Relaxed structures from a DFT study of these cases:
- a 2-atom Ti cluster on graphene
- a single Ti adatom on graphene
- a 3-atom Ti cluster on graphene
- a 4-atom Ti cluster on graphene
- a 5-atom Ti cluster on graphene
- a 6-atom Ti cluster on graphene

They can include metastable forms and reference structures, such as a clean host or a free molecule. Learned potentials proposed many of the starting structures, and made any amorphous part.

A slab (C50Ti5, net moment 5.3 μB), relaxed in rev-vdW-DF2:
55
Lattice="12.3195 0 0 6.1598 10.669 0 0 0 18.5679" pbc="T T F"
C 2.468 0.004 1.968
C 4.928 0 1.978
C 7.387 0.002 1.989
C 9.85 0.018 2.016
C 12.322 0.019 1.996
C 1.234 0.717 1.968
C 3.698 0.71 1.967
C 6.158 0.709 1.986
C 8.622 0.715 1.991
C 11.085 0.72 2.003
C 3.694 2.128 1.965
C 6.162 2.125 1.998
C 8.626 2.13 1.99
C 11.089 2.136 1.988
C 13.55 2.135 1.967
C 2.459 2.841 1.965
C 4.926 2.826 1.989
C 7.397 2.828 2.012
C 9.86 2.843 1.989
C 12.32 2.845 1.978
C 4.913 4.244 2.003
C 7.414 4.247 2.04
C 9.871 4.259 1.987
C 12.318 4.265 1.986
C 14.768 4.256 1.99
C 3.683 4.955 2.003
C 8.641 4.969 1.977
C 11.092 4.976 1.99
C 13.543 4.976 1.998
C 8.652 6.393 2.045
C 11.091 6.401 1.991
C 13.534 6.398 2.012
C 9.874 7.117 2.016
C 12.315 7.113 1.99
C 14.755 7.122 2.04
C 9.865 8.537 2.003
C 12.315 8.538 1.989
C 14.767 8.545 1.977
C 7.405 8.56 2.013
C 11.089 9.249 1.987
C 6.175 9.27 2.013
C 8.639 9.258 1.996
C 13.536 9.255 1.987
C 15.993 9.267 2.045
C 6.165 4.955 2.093
C 6.17 6.394 2.086
C 15.992 6.394 2.093
C 4.916 7.118 2.086
C 7.415 7.12 2.114
C 17.242 8.56 2.114
Ti 7.408 5.678 3.938
Ti 15.997 7.832 3.938
Ti 4.869 5.589 3.952
Ti 6.232 7.948 3.973
Ti 5.55 6.77 6.149

A slab (C50Ti6, net moment 4 μB), relaxed in r2SCAN+rVV10:
56
Lattice="12.2745 0 0 6.1372 10.63 0 0 0 18.5" pbc="T T F"
C 9.819 7.076 1.808
C 6.113 6.37 1.917
C 8.592 6.367 1.912
C 11.046 6.367 1.914
C 13.525 6.37 1.924
C 7.348 7.095 1.932
C 12.291 7.095 1.932
C 7.34 8.522 1.852
C 9.82 8.493 1.913
C 12.297 8.521 1.854
C 8.578 9.222 1.936
C 11.061 9.222 1.933
C 2.448 0.012 2.011
C 4.915 0.011 2.009
C 7.374 0.013 2.038
C 12.265 0.012 2.04
C 1.217 0.722 2.05
C 6.149 0.723 2.047
C 2.468 4.242 2.044
C 4.895 4.241 2.04
C 7.359 4.239 2.009
C 9.82 4.231 2.019
C 12.279 4.238 2.015
C 3.682 4.95 2.017
C 8.591 4.945 1.977
C 11.048 4.945 1.977
C 6.127 4.954 1.968
C 13.513 4.953 1.977
C 15.956 6.381 1.967
C 4.891 7.09 1.958
C 14.75 7.09 1.958
C 14.74 8.507 1.994
C 17.173 8.506 1.996
C 6.122 9.223 1.971
C 13.518 9.224 1.97
C 15.957 9.222 2.033
C 9.82 0.004 2.063
C 3.683 0.714 2.067
C 8.596 0.714 2.074
C 11.044 0.713 2.075
C 1.224 2.12 2.081
C 3.682 2.138 2.105
C 6.141 2.12 2.078
C 8.59 2.126 2.081
C 11.049 2.125 2.081
C 2.462 2.835 2.088
C 4.903 2.835 2.085
C 7.366 2.822 2.075
C 9.821 2.836 2.063
C 12.274 2.822 2.077
Ti 7.319 5.828 3.799
Ti 12.31 5.824 3.805
Ti 9.82 9.725 3.838
Ti 9.821 7.143 3.967
Ti 7.425 8.342 4.034
Ti 12.219 8.342 4.026

A slab (C50Ti6, net moment 2 μB), relaxed in r2SCAN+rVV10:
56
Lattice="12.2745 0 0 6.1372 10.63 0 0 0 18.5" pbc="T T F"
C 3.684 0.703 1.737
C 6.164 0.714 1.749
C 9.821 8.484 1.728
C 4.919 0.008 1.76
C 7.388 0.001 1.811
C 8.573 9.198 1.751
C 11.053 9.2 1.772
C 8.587 10.621 1.778
C 12.267 0 1.95
C 1.213 0.712 1.878
C 8.611 0.717 1.931
C 6.148 2.142 1.857
C 4.924 2.848 1.918
C 7.376 2.845 1.936
C 9.815 7.073 1.89
C 7.358 8.494 1.894
C 9.824 0.004 2.018
C 11.038 0.714 2.021
C 8.6 2.131 1.952
C 11.042 2.128 2.038
C 13.493 2.142 1.952
C 9.819 2.838 2.028
C 2.44 2.853 1.969
C 7.369 4.256 2.011
C 8.591 4.959 2.022
C 8.58 6.367 1.968
C 7.359 7.069 1.984
C 12.272 8.507 2.041
C 6.13 9.206 1.995
C 13.522 9.22 2.013
C 3.682 2.111 2.076
C 12.263 2.843 2.055
C 9.818 4.249 2.053
C 4.913 4.255 2.098
C 12.264 4.256 2.134
C 14.724 4.261 2.148
C 6.142 4.966 2.078
C 11.04 4.952 2.119
C 6.139 6.376 2.092
C 11.041 6.373 2.074
C 14.741 8.501 2.135
C 17.176 8.496 2.105
C 15.96 9.207 2.087
C 3.682 4.963 2.207
C 13.496 4.971 2.188
C 3.683 6.38 2.231
C 13.499 6.378 2.231
C 4.906 7.086 2.157
C 12.27 7.078 2.154
C 14.732 7.09 2.228
Ti 12.363 10.26 3.741
Ti 10.587 8.155 3.792
Ti 7.57 9.982 3.769
Ti 3.766 0.428 3.9
Ti 2.218 2.356 4.117
Ti 5.109 2.508 4.1

A slab (C50Ti6, net moment 6 μB), relaxed in r2SCAN+rVV10:
56
Lattice="12.2745 0 0 6.1372 10.63 0 0 0 18.5" pbc="T T F"
C 3.678 0.707 1.916
C 6.124 0.701 1.91
C 3.679 2.127 1.916
C 2.458 2.834 1.916
C 2.459 4.255 1.916
C 12.287 4.259 1.91
C 3.679 4.963 1.944
C 13.514 4.968 1.905
C 13.507 6.38 1.915
C 12.276 7.089 1.916
C 14.729 7.083 1.944
C 9.82 8.508 1.944
C 12.274 8.501 1.916
C 11.043 9.211 1.916
C 8.595 10.628 1.944
C 11.034 10.623 1.906
C 1.237 0.706 1.985
C 1.247 2.122 1.969
C 6.109 2.12 2.015
C 4.891 2.839 1.969
C 12.302 2.84 2.015
C 4.901 4.255 1.985
C 6.12 4.973 2.026
C 11.066 4.982 2.015
C 3.682 6.378 1.953
C 6.132 6.382 1.996
C 8.59 6.4 2.026
C 11.053 6.397 1.968
C 4.907 7.085 1.976
C 7.364 7.093 1.996
C 9.822 7.096 1.985
C 4.911 8.498 1.996
C 7.368 8.505 1.976
C 14.728 8.495 1.985
C 6.142 9.209 1.996
C 8.592 9.213 1.953
C 13.496 9.194 1.969
C 15.959 9.191 2.026
C 6.155 10.617 2.026
C 13.483 10.609 2.015
C 11.06 0.681 2.093
C 7.352 4.279 2.092
C 8.575 4.986 2.093
C 15.974 10.606 2.092
C 8.588 0.679 2.17
C 8.582 2.12 2.197
C 11.075 2.114 2.169
C 7.337 2.846 2.17
C 9.829 2.84 2.197
C 9.823 4.282 2.169
Ti 7.208 1.327 3.916
Ti 11.204 3.634 3.916
Ti 9.846 1.372 4.081
Ti 8.566 3.588 4.081
Ti 8.235 1.92 6.338
Ti 10.175 3.04 6.339

A slab (C50Ti6, net moment 2 μB), relaxed in r2SCAN+rVV10:
56
Lattice="12.2745 0 0 6.1372 10.63 0 0 0 18.5" pbc="T T F"
C 13.501 4.976 1.876
C 3.692 6.394 1.942
C 13.502 6.389 1.877
C 4.91 7.09 1.948
C 12.269 7.097 1.936
C 14.735 7.095 1.93
C 4.908 8.501 1.946
C 7.364 8.497 1.948
C 6.135 9.193 1.944
C 8.593 9.195 1.946
C 8.606 10.608 1.939
C 18.397 10.61 1.941
C 1.227 0.683 1.961
C 3.701 0.693 1.973
C 11.03 0.692 1.984
C 3.705 2.121 2.041
C 4.916 4.262 2.02
C 9.811 4.263 2.02
C 3.699 4.975 1.972
C 6.15 4.973 2.039
C 8.578 4.974 2.039
C 11.031 4.976 1.98
C 6.142 6.379 1.989
C 8.585 6.38 1.993
C 11.037 6.394 1.955
C 7.364 7.083 1.977
C 9.819 7.091 1.96
C 9.822 8.501 1.952
C 12.275 8.509 1.97
C 14.729 8.509 1.966
C 11.052 9.211 1.975
C 13.503 9.217 1.987
C 15.952 9.211 1.973
C 11.063 10.625 2.006
C 13.502 10.628 2.037
C 15.94 10.624 2.01
C 6.144 0.708 2.052
C 8.586 0.707 2.055
C 1.228 2.096 2.086
C 6.151 2.124 2.079
C 8.578 2.126 2.083
C 11.027 2.12 2.054
C 2.468 2.823 2.098
C 4.935 2.839 2.069
C 7.366 2.833 2.082
C 9.797 2.841 2.075
C 12.264 2.822 2.09
C 7.364 4.261 2.068
C 12.278 4.272 2.074
C 14.724 4.276 2.084
Ti 2.506 1.336 3.898
Ti 12.246 1.309 3.909
Ti 3.529 3.688 3.943
Ti 11.161 3.652 3.911
Ti 13.525 5.254 4.028
Ti 13.51 3.215 5.277

A slab (C50Ti6, net moment 4 μB), relaxed in r2SCAN+rVV10:
56
Lattice="12.2745 0 0 6.1372 10.63 0 0 0 18.5" pbc="T T F"
C 8.59 0.733 1.538
C 14.719 8.495 1.506
C 13.499 9.205 1.522
C 15.972 9.222 1.54
C 7.364 0.018 1.556
C 9.833 0.013 1.557
C 14.743 7.087 1.838
C 11.04 0.722 1.871
C 8.605 2.131 1.861
C 3.698 6.357 1.929
C 12.274 8.517 1.87
C 17.161 8.498 1.93
C 11.021 9.215 1.94
C 12.264 0.002 2.036
C 6.151 0.684 2.002
C 11.053 2.145 1.962
C 7.369 2.832 2.046
C 9.832 2.848 1.96
C 13.502 6.376 1.986
C 4.92 7.063 1.959
C 12.276 7.083 1.987
C 11.023 10.626 1.988
C 1.22 0.714 2.144
C 3.667 0.715 2.134
C 6.144 2.126 2.098
C 13.499 2.128 2.137
C 12.274 2.841 2.08
C 2.453 4.248 2.132
C 7.374 4.25 2.144
C 9.826 4.256 2.078
C 12.279 4.257 2.102
C 3.686 4.946 2.108
C 8.598 4.962 2.13
C 11.05 4.967 2.102
C 13.504 4.956 2.095
C 6.151 6.369 2.127
C 11.046 6.378 2.094
C 9.818 7.084 2.122
C 9.807 8.5 2.096
C 6.129 9.216 2.07
C 8.577 9.209 2.147
C 2.44 0.004 2.156
C 3.679 2.126 2.178
C 2.452 2.833 2.172
C 4.916 2.83 2.175
C 4.916 4.242 2.164
C 6.148 4.954 2.162
C 8.594 6.377 2.159
C 7.368 7.086 2.16
C 7.359 8.505 2.152
Ti 7.803 0.744 3.639
Ti 13.832 8.288 3.58
Ti 16.471 9.861 3.636
Ti 16.248 7.343 4.045
Ti 11.775 9.956 4.042
Ti 14.54 9.617 5.514

A slab (C50Ti6, net moment 3.9 μB), relaxed in r2SCAN+rVV10:
56
Lattice="12.2745 0 0 6.1372 10.63 0 0 0 18.5" pbc="T T F"
C 6.12 0.715 1.949
C 6.13 2.128 1.932
C 8.579 2.147 1.929
C 2.471 2.836 1.932
C 4.908 2.832 1.927
C 7.348 2.843 1.914
C 9.809 2.853 1.941
C 2.461 4.245 1.895
C 4.911 4.242 1.915
C 7.36 4.25 1.91
C 9.819 4.273 1.918
C 12.279 4.268 1.923
C 3.683 4.941 1.905
C 6.142 4.945 1.936
C 8.599 4.966 1.915
C 11.048 4.97 1.917
C 13.497 4.963 1.893
C 3.674 6.358 1.928
C 11.047 6.38 1.929
C 13.486 6.37 1.903
C 12.268 7.085 1.926
C 14.719 7.068 1.916
C 12.257 8.498 1.946
C 4.905 0.001 1.975
C 7.337 0.001 1.959
C 3.685 0.706 2.011
C 8.572 0.721 1.995
C 1.242 2.124 1.971
C 3.687 2.126 1.958
C 11.05 2.145 2.018
C 12.295 2.854 1.982
C 6.154 6.358 1.999
C 8.61 6.376 1.955
C 4.912 7.067 2.022
C 7.382 7.089 2.005
C 9.825 7.087 1.966
C 9.824 8.505 2.014
C 14.71 8.493 1.981
C 11.042 9.211 1.975
C 13.473 9.212 1.957
C 2.476 -0.001 2.122
C 8.611 9.214 2.126
C 9.801 0.017 2.157
C 1.251 0.717 2.157
C 11.051 0.732 2.173
C 4.909 8.48 2.178
C 7.393 8.495 2.169
C 15.937 9.198 2.152
C 0.017 0.022 2.406
C 6.15 9.19 2.419
Ti 9.762 1.582 3.892
Ti 12.33 1.622 3.944
Ti 15.82 7.657 3.889
Ti 14.655 9.932 3.923
Ti 6.166 7.599 3.956
Ti 17.495 9.924 4.523

A slab (C50Ti6), relaxed in r2SCAN+rVV10:
56
Lattice="12.2745 0 0 6.1372 10.63 0 0 0 18.5" pbc="T T F"
C 9.819 7.08 1.79
C 9.82 4.227 1.946
C 8.591 4.944 1.92
C 11.049 4.944 1.92
C 8.593 6.367 1.885
C 11.046 6.367 1.885
C 7.35 7.093 1.945
C 12.289 7.094 1.945
C 7.341 8.52 1.858
C 9.819 8.494 1.905
C 12.299 8.52 1.858
C 8.578 9.223 1.925
C 11.061 9.223 1.925
C 2.45 0.013 1.98
C 4.915 0.013 1.98
C 7.372 0.012 2.036
C 12.267 0.012 2.036
C 1.217 0.723 2.03
C 3.682 0.718 2.026
C 6.148 0.723 2.03
C 8.59 2.123 2.043
C 11.049 2.123 2.043
C 7.366 2.821 2.046
C 9.819 2.835 2.009
C 12.273 2.821 2.045
C 7.36 4.237 1.99
C 12.279 4.237 1.99
C 6.127 4.953 2.01
C 13.512 4.953 2.009
C 6.116 6.37 1.976
C 13.523 6.37 1.976
C 15.957 6.381 2.046
C 4.893 7.09 2.03
C 14.747 7.09 2.03
C 14.74 8.507 2.044
C 17.174 8.507 2.045
C 6.124 9.222 1.989
C 13.515 9.222 1.989
C 9.82 0.004 2.067
C 8.595 0.713 2.062
C 11.044 0.713 2.062
C 1.224 2.121 2.061
C 3.683 2.141 2.085
C 6.141 2.121 2.061
C 2.461 2.837 2.083
C 4.904 2.836 2.083
C 2.468 4.243 2.077
C 4.896 4.243 2.077
C 3.682 4.951 2.075
C 15.957 9.222 2.072
Ti 7.44 5.78 3.814
Ti 12.199 5.78 3.814
Ti 9.82 9.801 3.805
Ti 9.82 7.16 3.969
Ti 7.424 8.363 4.047
Ti 12.215 8.364 4.046

A slab (C50Ti6, net moment 6.2 μB), relaxed in r2SCAN+rVV10:
56
Lattice="12.2745 0 0 6.1372 10.63 0 0 0 18.5" pbc="T T F"
C 3.679 0.707 1.913
C 6.123 0.701 1.925
C 3.679 2.126 1.915
C 2.459 2.835 1.915
C 2.458 4.254 1.913
C 12.289 4.26 1.924
C 3.68 4.962 1.938
C 13.514 4.968 1.907
C 3.681 6.377 1.947
C 13.505 6.38 1.913
C 12.276 7.09 1.915
C 14.729 7.083 1.938
C 9.819 8.508 1.938
C 12.273 8.501 1.915
C 8.593 9.213 1.947
C 11.043 9.21 1.913
C 8.595 10.629 1.938
C 11.035 10.623 1.907
C 1.237 0.706 1.982
C 1.246 2.121 1.97
C 6.109 2.12 2.025
C 4.892 2.84 1.97
C 12.304 2.841 2.026
C 4.901 4.255 1.982
C 6.122 4.974 2.022
C 11.067 4.983 2.026
C 6.132 6.382 1.991
C 8.589 6.398 2.022
C 11.052 6.396 1.97
C 4.906 7.085 1.97
C 7.364 7.093 1.991
C 9.822 7.097 1.982
C 4.91 8.498 1.991
C 7.368 8.506 1.97
C 14.727 8.494 1.982
C 6.142 9.209 1.991
C 13.497 9.195 1.97
C 15.96 9.192 2.023
C 6.153 10.617 2.022
C 13.482 10.608 2.025
C 11.061 0.684 2.09
C 7.351 4.277 2.09
C 8.578 4.985 2.09
C 15.972 10.605 2.09
C 8.589 0.678 2.176
C 8.582 2.12 2.208
C 11.076 2.114 2.175
C 7.337 2.847 2.175
C 9.829 2.84 2.208
C 9.824 4.282 2.175
Ti 7.217 1.332 3.948
Ti 11.195 3.628 3.948
Ti 9.845 1.373 4.086
Ti 8.567 3.588 4.086
Ti 8.204 1.902 6.324
Ti 10.209 3.059 6.324

A slab (C50Ti6, net moment 6.2 μB), relaxed in r2SCAN+rVV10:
56
Lattice="12.2745 0 0 6.1372 10.63 0 0 0 18.5" pbc="T T F"
C 9.82 0.001 1.946
C 3.682 0.725 1.924
C 8.595 0.711 1.938
C 11.044 0.711 1.938
C 3.682 2.14 1.907
C 6.139 2.129 1.916
C 8.592 2.122 1.914
C 11.047 2.122 1.913
C 13.5 2.129 1.916
C 2.455 2.838 1.913
C 4.91 2.839 1.913
C 7.363 2.831 1.916
C 9.82 2.821 1.908
C 12.277 2.832 1.916
C 2.458 4.25 1.938
C 9.82 4.236 1.925
C 4.907 4.25 1.938
C 3.682 4.96 1.947
C 2.446 0.028 2.025
C 4.919 0.029 2.026
C 7.372 0.007 1.981
C 12.267 0.007 1.981
C 1.214 0.722 1.97
C 6.151 0.722 1.97
C 7.351 4.239 1.971
C 12.288 4.239 1.971
C 8.583 4.932 2.027
C 11.056 4.933 2.027
C 6.13 4.954 1.982
C 13.509 4.953 1.982
C 3.682 6.374 1.969
C 6.118 6.371 2.022
C 13.521 6.37 2.022
C 4.904 7.084 1.989
C 14.735 7.084 1.989
C 14.735 8.506 1.989
C 17.178 8.507 1.989
C 6.118 9.22 2.021
C 13.521 9.22 2.021
C 15.957 9.216 1.968
C 7.336 7.088 2.09
C 12.303 7.087 2.09
C 7.336 8.503 2.09
C 12.303 8.503 2.09
C 8.568 6.359 2.176
C 11.071 6.36 2.176
C 9.819 7.076 2.209
C 9.82 8.516 2.209
C 8.568 9.231 2.176
C 11.072 9.232 2.177
Ti 9.819 5.499 3.946
Ti 9.82 10.093 3.945
Ti 8.54 7.795 4.086
Ti 11.099 7.796 4.086
Ti 9.82 6.636 6.321
Ti 9.819 8.957 6.32

A slab (C50Ti6), relaxed in PBEsol:
56
Lattice="12.294 0 0 6.147 10.6469 0 0 0 18.5294" pbc="T T F"
C 9.835 7.09 1.731
C 8.605 6.376 1.834
C 11.065 6.376 1.833
C 7.351 8.534 1.833
C 9.835 8.507 1.848
C 12.319 8.534 1.833
C 9.835 4.235 1.938
C 8.603 4.952 1.89
C 11.068 4.952 1.89
C 7.362 7.104 1.906
C 12.308 7.104 1.905
C 8.592 9.235 1.899
C 11.079 9.235 1.899
C 2.454 0.014 1.981
C 4.922 0.014 1.981
C 1.219 0.724 2.045
C 3.688 0.718 2.02
C 6.158 0.724 2.045
C 9.835 2.839 2.015
C 7.371 4.245 1.975
C 12.299 4.245 1.975
C 6.139 4.961 2.01
C 13.532 4.961 2.01
C 6.127 6.381 1.979
C 13.544 6.381 1.979
C 6.134 9.237 2.006
C 13.537 9.237 2.006
C 7.384 0.013 2.057
C 9.835 0.004 2.1
C 12.287 0.013 2.057
C 8.609 0.715 2.089
C 11.062 0.715 2.089
C 3.688 2.142 2.101
C 6.151 2.125 2.078
C 8.604 2.128 2.059
C 11.066 2.128 2.059
C 13.519 2.125 2.078
C 2.464 2.84 2.104
C 4.913 2.84 2.104
C 7.379 2.826 2.057
C 12.292 2.826 2.057
C 2.471 4.249 2.102
C 4.905 4.249 2.102
C 3.688 4.958 2.108
C 15.982 6.392 2.086
C 4.901 7.101 2.065
C 14.77 7.101 2.065
C 14.761 8.521 2.081
C 17.203 8.521 2.081
C 15.982 9.236 2.113
Ti 7.479 5.819 3.741
Ti 12.192 5.819 3.741
Ti 9.835 9.759 3.754
Ti 9.835 7.157 3.904
Ti 7.487 8.352 3.98
Ti 12.184 8.352 3.98

A slab (C50Ti6), relaxed in rev-vdW-DF2:
56
Lattice="12.3195 0 0 6.1598 10.669 0 0 0 18.5679" pbc="T T F"
C 9.856 7.105 1.769
C 9.856 4.245 1.941
C 8.62 4.962 1.901
C 11.091 4.962 1.901
C 8.622 6.389 1.856
C 11.089 6.389 1.856
C 7.378 7.118 1.923
C 12.333 7.118 1.923
C 9.856 8.525 1.875
C 7.369 8.551 1.864
C 12.343 8.551 1.864
C 8.611 9.255 1.917
C 11.1 9.255 1.917
C 2.459 0.013 1.986
C 4.933 0.013 1.986
C 1.221 0.725 2.044
C 3.696 0.719 2.025
C 6.17 0.725 2.044
C 9.856 2.845 2.013
C 7.387 4.255 1.979
C 12.325 4.255 1.979
C 6.151 4.972 2.011
C 13.56 4.972 2.011
C 6.141 6.394 1.979
C 13.57 6.394 1.979
C 6.146 9.257 2.011
C 13.565 9.257 2.01
C 7.4 0.012 2.056
C 9.855 0.003 2.098
C 12.312 0.013 2.056
C 8.627 0.717 2.087
C 11.084 0.716 2.087
C 1.228 2.129 2.075
C 3.696 2.145 2.098
C 6.163 2.13 2.075
C 8.622 2.133 2.057
C 11.089 2.133 2.057
C 2.469 2.846 2.099
C 4.922 2.846 2.099
C 7.393 2.833 2.056
C 12.318 2.833 2.056
C 2.476 4.258 2.097
C 4.916 4.258 2.097
C 3.696 4.969 2.101
C 16.015 6.405 2.076
C 4.912 7.116 2.057
C 14.8 7.116 2.057
C 14.792 8.538 2.075
C 17.239 8.538 2.075
C 16.015 9.255 2.106
Ti 7.485 5.832 3.794
Ti 12.227 5.832 3.794
Ti 9.856 9.784 3.803
Ti 9.856 7.169 3.965
Ti 7.49 8.373 4.046
Ti 12.222 8.373 4.046

A slab (C50Ti6, net moment 4.9 μB), relaxed in PBEsol:
56
Lattice="12.294 0 0 6.147 10.6469 0 0 0 18.5294" pbc="T T F"
C 3.688 0.724 1.909
C 8.609 0.711 1.947
C 11.062 0.711 1.946
C 3.688 2.145 1.909
C 6.15 2.133 1.926
C 8.606 2.125 1.921
C 11.064 2.125 1.921
C 13.521 2.133 1.926
C 2.459 2.843 1.921
C 4.917 2.843 1.921
C 7.374 2.836 1.926
C 9.835 2.824 1.909
C 12.297 2.836 1.926
C 9.835 4.245 1.91
C 2.462 4.258 1.946
C 4.915 4.258 1.946
C 2.45 0.029 2.019
C 4.927 0.029 2.02
C 7.384 0.007 1.991
C 9.835 0 1.953
C 12.286 0.007 1.99
C 1.216 0.723 1.979
C 6.161 0.723 1.979
C 7.363 4.245 1.979
C 12.308 4.245 1.98
C 8.597 4.94 2.021
C 11.074 4.94 2.021
C 3.688 4.968 1.953
C 6.139 4.962 1.991
C 13.531 4.962 1.991
C 3.688 6.385 1.973
C 6.127 6.38 2.029
C 13.544 6.38 2.029
C 4.911 7.096 1.993
C 14.759 7.096 1.993
C 14.759 8.52 1.993
C 17.205 8.52 1.993
C 6.127 9.235 2.028
C 13.544 9.235 2.029
C 15.982 9.231 1.973
C 7.344 7.101 2.096
C 12.327 7.101 2.096
C 7.344 8.515 2.096
C 12.327 8.515 2.096
C 8.582 6.37 2.18
C 11.088 6.37 2.179
C 9.835 7.088 2.176
C 9.835 8.528 2.176
C 8.582 9.245 2.179
C 11.088 9.245 2.179
Ti 9.835 5.517 3.874
Ti 9.835 10.1 3.873
Ti 8.554 7.808 4.055
Ti 11.116 7.808 4.053
Ti 9.835 6.714 6.239
Ti 9.836 8.904 6.237

A slab (C50Ti6, net moment 5 μB), relaxed in rev-vdW-DF2:
56
Lattice="12.3195 0 0 6.1598 10.669 0 0 0 18.5679" pbc="T T F"
C 3.696 0.725 1.912
C 3.696 2.149 1.916
C 6.162 2.137 1.931
C 8.624 2.13 1.93
C 11.087 2.13 1.93
C 13.549 2.137 1.931
C 2.464 2.849 1.929
C 4.927 2.849 1.929
C 7.389 2.842 1.931
C 9.855 2.83 1.917
C 12.322 2.842 1.932
C 9.856 4.254 1.914
C 2.455 0.027 2.017
C 4.936 0.027 2.018
C 7.399 0.006 1.996
C 9.855 0 1.964
C 12.312 0.006 1.995
C 1.219 0.724 1.98
C 6.173 0.724 1.981
C 8.626 0.713 1.956
C 11.085 0.712 1.956
C 2.466 4.266 1.956
C 4.925 4.266 1.956
C 7.379 4.255 1.981
C 12.332 4.255 1.982
C 3.696 4.979 1.964
C 6.152 4.973 1.996
C 8.615 4.952 2.018
C 11.096 4.952 2.019
C 13.559 4.973 1.996
C 3.696 6.398 1.984
C 6.14 6.394 2.032
C 13.571 6.394 2.033
C 4.922 7.111 2.002
C 14.789 7.111 2.002
C 14.789 8.537 2.002
C 17.241 8.537 2.002
C 6.14 9.254 2.031
C 13.571 9.254 2.032
C 16.015 9.25 1.984
C 7.361 7.115 2.094
C 12.351 7.115 2.095
C 7.361 8.533 2.094
C 12.351 8.533 2.095
C 8.602 6.385 2.174
C 11.11 6.385 2.174
C 9.855 7.103 2.179
C 9.856 8.545 2.179
C 8.602 9.263 2.173
C 11.11 9.263 2.174
Ti 9.855 5.528 3.91
Ti 9.855 10.121 3.912
Ti 8.563 7.825 4.092
Ti 11.148 7.825 4.093
Ti 9.854 6.713 6.289
Ti 9.855 8.935 6.288
